Relaxed structures: Pm-3n V3Sn(110) on F-43m CdS(110)

2 cells of V3Sn(110) on 3 of CdS(110), with [1-10] along [1-1-2]; the film is strained by +3.0% and +3.0% in the plane and −3.2% along its normal. The learned potential PET-MAD placed the film on the substrate, for up to three pairs of terminations. DFT then relaxed up to 6 Å on each side of the interface, with the rest of the substrate held and the rest of the film rigid, and the same atoms of each slab alone.

The interface (33 Cd, 33 S, 16 Sn and 48 V atoms), relaxed in r2SCAN+rVV10:
130
Lattice="4.1451 5.862 0 -8.2902 5.862 0 0 0 48" pbc="T T F"
S -2.065 1.59 6.598
S -6.21 7.452 6.598
S -2.065 7.452 6.598
Cd 0.007 0.443 7.247
Cd -4.138 6.305 7.247
Cd 0.007 6.305 7.247
Cd -2.067 2.965 8.695
Cd 2.078 2.965 8.695
Cd -2.067 8.827 8.695
S -4.14 4.418 8.864
S 0.005 4.418 8.864
S -4.14 10.28 8.864
S -2.069 1.511 10.836
S -6.214 7.373 10.836
S -2.069 7.373 10.836
Cd 0.003 0.048 10.93
Cd -4.142 5.91 10.93
Cd 0.003 5.91 10.93
Cd -2.072 2.931 12.94
Cd 2.072 2.931 12.94
S -4.145 4.396 12.94
S 0 4.397 12.94
Cd -2.072 8.793 12.94
S -4.145 10.258 12.94
Cd 0 0 15.013
S -2.073 1.466 15.013
Cd -4.145 5.862 15.013
Cd 0 5.862 15.013
S -6.218 7.327 15.013
S -2.073 7.328 15.013
Cd -2.072 2.931 17.085
Cd 2.072 2.931 17.085
S -4.145 4.396 17.085
S 0 4.397 17.085
Cd -2.072 8.793 17.085
S -4.145 10.258 17.085
Cd 0 0 19.158
S -2.073 1.466 19.158
Cd -4.145 5.862 19.158
Cd 0 5.862 19.158
S -6.218 7.327 19.158
S -2.073 7.328 19.158
Cd -2.072 2.931 21.23
Cd 2.072 2.931 21.23
S -4.145 4.396 21.23
S 0 4.397 21.23
Cd -2.072 8.793 21.23
S -4.145 10.258 21.23
Cd -0.124 5.993 23.199
S -6.186 7.18 23.183
S 2.039 7.263 23.211
Cd 4.12 5.837 23.31
Cd -4.017 5.873 23.291
S -2.089 7.488 23.482
S 0.091 4.148 24.938
Cd -2.187 3.057 25.063
Cd -5.991 8.65 25.153
S -4.112 10.239 25.331
S -4.192 4.458 25.402
Cd -2.087 8.633 25.955
S -1.598 1.631 27.184
Cd 0.384 4.206 27.334
S -6.064 7.683 27.725
Cd -4.378 5.18 27.825
Cd -4.01 10.309 27.872
S -0.556 6.61 28.512
V 0.061 1.618 28.823
V -1.945 8.406 28.844
V -2.411 3.024 28.883
V 1.864 6.119 28.921
V 1.888 3.439 29.611
V -4.58 7.559 29.602
V -0.54 4.498 29.849
V -2.539 6.166 29.847
V -5.221 4.577 30.465
V -0.085 7.706 30.534
V -4.32 10.624 30.492
V -1.345 1.717 30.678
Sn -6.825 6.888 31.211
Sn -2.72 8.427 31.41
Sn -2.712 3.967 31.458
Sn 1.426 5.424 31.488
V -0.046 3.239 32.141
V -4.271 6.155 32.071
V -5.298 9.069 32.075
V -1.181 6.172 32.16
V -2.687 10.617 33.036
V 3.564 6.176 33.058
V 1.442 7.623 33.115
V -0.65 9.1 33.051
V -6.326 7.616 33.899
V -2.174 4.735 34.004
V 0.893 4.668 34.005
V -3.231 7.617 33.975
Sn -0.628 2.507 34.706
Sn -4.773 5.438 34.706
Sn -0.63 6.902 34.707
Sn -4.775 9.833 34.707
V -3.232 3.22 35.482
V -7.377 6.151 35.482
V 1.975 6.191 35.486
V -2.17 9.122 35.486
V 1.442 3.239 36.394
V -0.63 4.704 36.394
V -2.703 6.17 36.394
V -4.775 7.635 36.394
V -1.169 1.749 37.315
V -5.314 4.679 37.315
V -0.092 7.666 37.315
V -4.237 10.597 37.315
Sn -2.7 3.979 38.046
Sn 1.438 5.431 38.044
Sn -6.845 6.91 38.046
Sn -2.707 8.362 38.044
V -0.067 3.309 38.923
V -1.196 6.106 38.923
V -4.212 6.24 38.923
V -5.341 9.037 38.923
V 3.512 6.17 39.681
V 1.443 7.634 39.678
V -0.633 9.101 39.681
V -2.702 10.565 39.678
V -2.169 4.728 40.6
V 0.912 4.69 40.599
V -3.233 7.621 40.599
V -6.314 7.659 40.6
Sn -0.636 2.494 41.461
Sn -4.781 5.425 41.461
Sn -0.62 6.915 41.461
Sn -4.765 9.846 41.461

The strained slab of Pm-3n V3Sn(110) alone (16 Sn and 48 V atoms), relaxed in r2SCAN+rVV10:
64
Lattice="4.1451 5.862 0 -8.2902 5.862 0 0 0 25.6" pbc="T T F"
V 0.998 6.432 6.436
V -2.553 3.112 6.492
V 0.476 2.444 6.593
V -2.123 8.724 6.652
V 1.875 3.522 7.135
V -4.41 7.631 7.421
V -0.545 4.631 7.518
V -2.511 6.192 7.47
V -1.438 1.757 7.959
V -3.92 10.235 7.968
V -5.295 4.447 8.068
V -0.081 7.661 8.062
Sn -6.813 6.816 8.737
Sn 1.614 5.419 9.008
Sn -2.698 3.917 9.056
Sn -2.528 8.247 9.226
V 0.02 3.197 9.586
V -4.241 6.128 9.652
V -5.128 8.996 9.654
V -1.042 6 9.76
V -2.639 10.579 10.609
V 3.643 6.158 10.656
V 1.517 7.574 10.69
V -0.518 9.084 10.745
V -6.27 7.578 11.434
V 0.946 4.67 11.537
V -2.11 4.684 11.584
V -3.218 7.571 11.663
Sn -0.569 2.48 12.292
Sn -4.714 5.411 12.292
Sn -0.571 6.875 12.293
Sn -4.716 9.806 12.293
V -3.172 3.194 13.068
V -7.317 6.125 13.068
V 2.034 6.164 13.072
V -2.111 9.095 13.072
V 1.501 3.212 13.98
V -0.571 4.677 13.981
V -2.644 6.144 13.98
V -4.716 7.608 13.981
V -1.11 1.722 14.902
V -5.255 4.653 14.902
V -0.033 7.639 14.901
V -4.178 10.57 14.901
Sn -2.64 3.952 15.632
Sn 1.497 5.404 15.63
Sn -6.785 6.883 15.632
Sn -2.648 8.335 15.63
V -0.008 3.282 16.509
V -1.136 6.079 16.509
V -4.153 6.213 16.509
V -5.281 9.01 16.509
V 3.571 6.144 17.267
V 1.503 7.608 17.265
V -0.574 9.075 17.267
V -2.642 10.539 17.265
V -2.11 4.701 18.187
V 0.972 4.664 18.185
V -6.255 7.632 18.187
V -3.173 7.595 18.185
Sn -0.577 2.467 19.047
Sn -4.722 5.398 19.047
Sn -0.56 6.889 19.047
Sn -4.705 9.82 19.047

The interface (33 Cd, 33 S, 16 Sn and 48 V atoms), relaxed in r2SCAN+rVV10:
130
Lattice="4.1451 5.862 0 -8.2902 5.862 0 0 0 50.4" pbc="T T F"
S -2.065 1.59 7.592
S -6.21 7.452 7.592
S -2.065 7.452 7.592
Cd 0.007 0.443 8.241
Cd -4.138 6.305 8.241
Cd 0.007 6.305 8.241
Cd -2.067 2.965 9.689
Cd 2.078 2.965 9.689
Cd -2.067 8.827 9.689
S -4.14 4.418 9.858
S 0.005 4.418 9.858
S -4.14 10.28 9.858
S -2.069 1.511 11.83
S -6.214 7.373 11.83
S -2.069 7.373 11.83
Cd 0.003 0.048 11.924
Cd -4.142 5.91 11.924
Cd 0.003 5.91 11.924
Cd -2.072 2.931 13.934
Cd 2.072 2.931 13.934
S -4.145 4.396 13.934
S 0 4.397 13.934
Cd -2.072 8.793 13.934
S -4.145 10.258 13.934
Cd 0 0 16.006
S -2.073 1.466 16.006
Cd -4.145 5.862 16.006
Cd 0 5.862 16.006
S -6.218 7.327 16.006
S -2.073 7.328 16.006
Cd -2.072 2.931 18.079
Cd 2.072 2.931 18.079
S -4.145 4.396 18.079
S 0 4.397 18.079
Cd -2.072 8.793 18.079
S -4.145 10.258 18.079
Cd 0 0 20.152
S -2.073 1.466 20.152
Cd -4.145 5.862 20.152
Cd 0 5.862 20.152
S -6.218 7.327 20.152
S -2.073 7.328 20.152
Cd -2.072 2.931 22.224
Cd 2.072 2.931 22.224
S -4.145 4.396 22.224
S 0 4.397 22.224
Cd -2.072 8.793 22.224
S -4.145 10.258 22.224
Cd 0.187 6.116 24.068
S -2.137 7.174 24.144
Cd -4.272 5.881 24.208
Cd 4.004 5.85 24.322
S -6.318 7.342 24.348
S -1.981 1.688 24.498
S -4.3 4.115 25.976
S -0.104 4.673 26.098
Cd -2.173 8.501 26.209
Cd 1.813 3.103 26.299
S -4.095 10.169 26.491
Cd -2.142 3.283 27.119
Cd -5.689 5.628 27.468
Cd -0.323 5.491 28.439
Cd -4.569 8.31 28.399
S -1.601 8.048 28.892
Sn 0.937 2.881 29.309
Sn -3.246 5.546 29.375
S 1.448 7.227 29.713
S -3.356 10.558 29.869
V -1.611 3.486 30.055
V -5.802 6.495 30.069
V -0.587 0.663 30.22
V -5.258 3.968 30.252
V -1.109 6.699 30.939
V -3.155 8.128 30.917
V 1.008 5.222 31.059
V -5.215 9.625 31.098
V -2.663 2.237 31.875
V 0.361 2.172 31.855
V -3.794 5.113 31.937
V -6.781 5.165 32.004
Sn -1.15 4.434 32.632
Sn -5.283 7.364 32.651
Sn -1.118 8.793 32.746
Sn 3.032 5.916 32.786
V 1.464 3.718 33.43
V -2.683 6.645 33.434
V 0.401 6.578 33.459
V -3.776 9.496 33.496
V -1.122 2.257 34.395
V -3.182 3.689 34.403
V -5.263 5.176 34.386
V -7.323 6.628 34.431
V 2.495 5.125 35.284
V -0.588 5.16 35.282
V -4.733 8.091 35.282
V -1.65 8.056 35.284
Sn 0.954 2.944 36.061
Sn -3.191 5.875 36.061
Sn 0.951 7.34 36.062
Sn -3.194 10.271 36.062
V -0.589 0.766 36.841
V -4.734 3.697 36.841
V -1.65 3.658 36.837
V -5.795 6.589 36.837
V 0.931 5.135 37.665
V -1.12 6.586 37.666
V -3.214 8.066 37.665
V -5.265 9.517 37.666
V 0.416 2.188 38.705
V -2.646 2.256 38.687
V -3.729 5.119 38.705
V -6.791 5.187 38.687
Sn 2.986 5.823 39.325
Sn -1.159 8.754 39.325
Sn -1.099 4.438 39.373
Sn -5.244 7.369 39.373
V 0.391 6.554 40.305
V -3.754 9.485 40.305
V 1.525 3.756 40.452
V -2.62 6.687 40.452
V -3.236 3.666 40.95
V -7.382 6.597 40.95
V -1.113 2.167 40.952
V -5.259 5.098 40.952
V -0.51 5.307 41.842
V -4.655 8.238 41.842
V 2.559 5.221 41.887
V -1.586 8.152 41.887
Sn 1.01 7.427 42.851
Sn -3.135 10.358 42.851

The strained slab of Pm-3n V3Sn(110) alone (16 Sn and 48 V atoms), relaxed in r2SCAN+rVV10:
64
Lattice="4.1451 5.862 0 -8.2902 5.862 0 0 0 26.88" pbc="T T F"
Sn 0.909 2.912 6.66
Sn -3.242 5.847 6.66
V -1.356 1.401 7.531
V -3.909 3.207 7.531
V -1.551 3.837 7.541
V -5.935 6.43 7.731
V 0.854 5.103 8.515
V -1.159 6.525 8.514
V -3.275 7.884 8.531
V -5.449 9.421 8.531
V -6.735 5.298 9.036
V -2.677 2.242 9.287
V 0.379 2.201 9.263
V -3.735 5.11 9.263
Sn 3.024 5.904 10.013
Sn -1.125 8.838 10.013
Sn -1.186 4.351 10.161
Sn -5.311 7.31 10.204
V -3.736 9.538 10.711
V 1.45 3.722 10.786
V -2.658 6.627 10.786
V 0.35 6.523 10.855
V -1.138 2.182 11.813
V -3.246 3.672 11.812
V -5.269 5.1 11.791
V -7.408 6.612 11.79
V 2.48 5.136 12.654
V -0.603 5.172 12.652
V -4.748 8.103 12.652
V -1.665 8.067 12.654
Sn 0.939 2.956 13.431
Sn -3.206 5.887 13.431
Sn 0.936 7.351 13.432
Sn -3.209 10.282 13.432
V -0.604 0.778 14.211
V -4.749 3.709 14.211
V -1.665 3.669 14.208
V -5.81 6.6 14.208
V 0.916 5.146 15.035
V -1.135 6.598 15.036
V -3.229 8.077 15.035
V -5.28 9.529 15.036
V 0.401 2.199 16.075
V -2.66 2.268 16.057
V -3.744 5.13 16.075
V -6.806 5.199 16.057
Sn -1.114 4.45 16.743
Sn 2.971 5.834 16.695
Sn -5.259 7.381 16.743
Sn -1.174 8.765 16.695
V 0.376 6.565 17.675
V -3.769 9.496 17.675
V 1.51 3.767 17.823
V -2.635 6.698 17.823
V -1.128 2.179 18.323
V -3.251 3.677 18.32
V -5.274 5.109 18.323
V -7.397 6.608 18.32
V -0.525 5.318 19.212
V -4.67 8.249 19.212
V 2.544 5.232 19.257
V -1.601 8.163 19.257
Sn 0.995 7.438 20.221
Sn -3.15 10.369 20.221
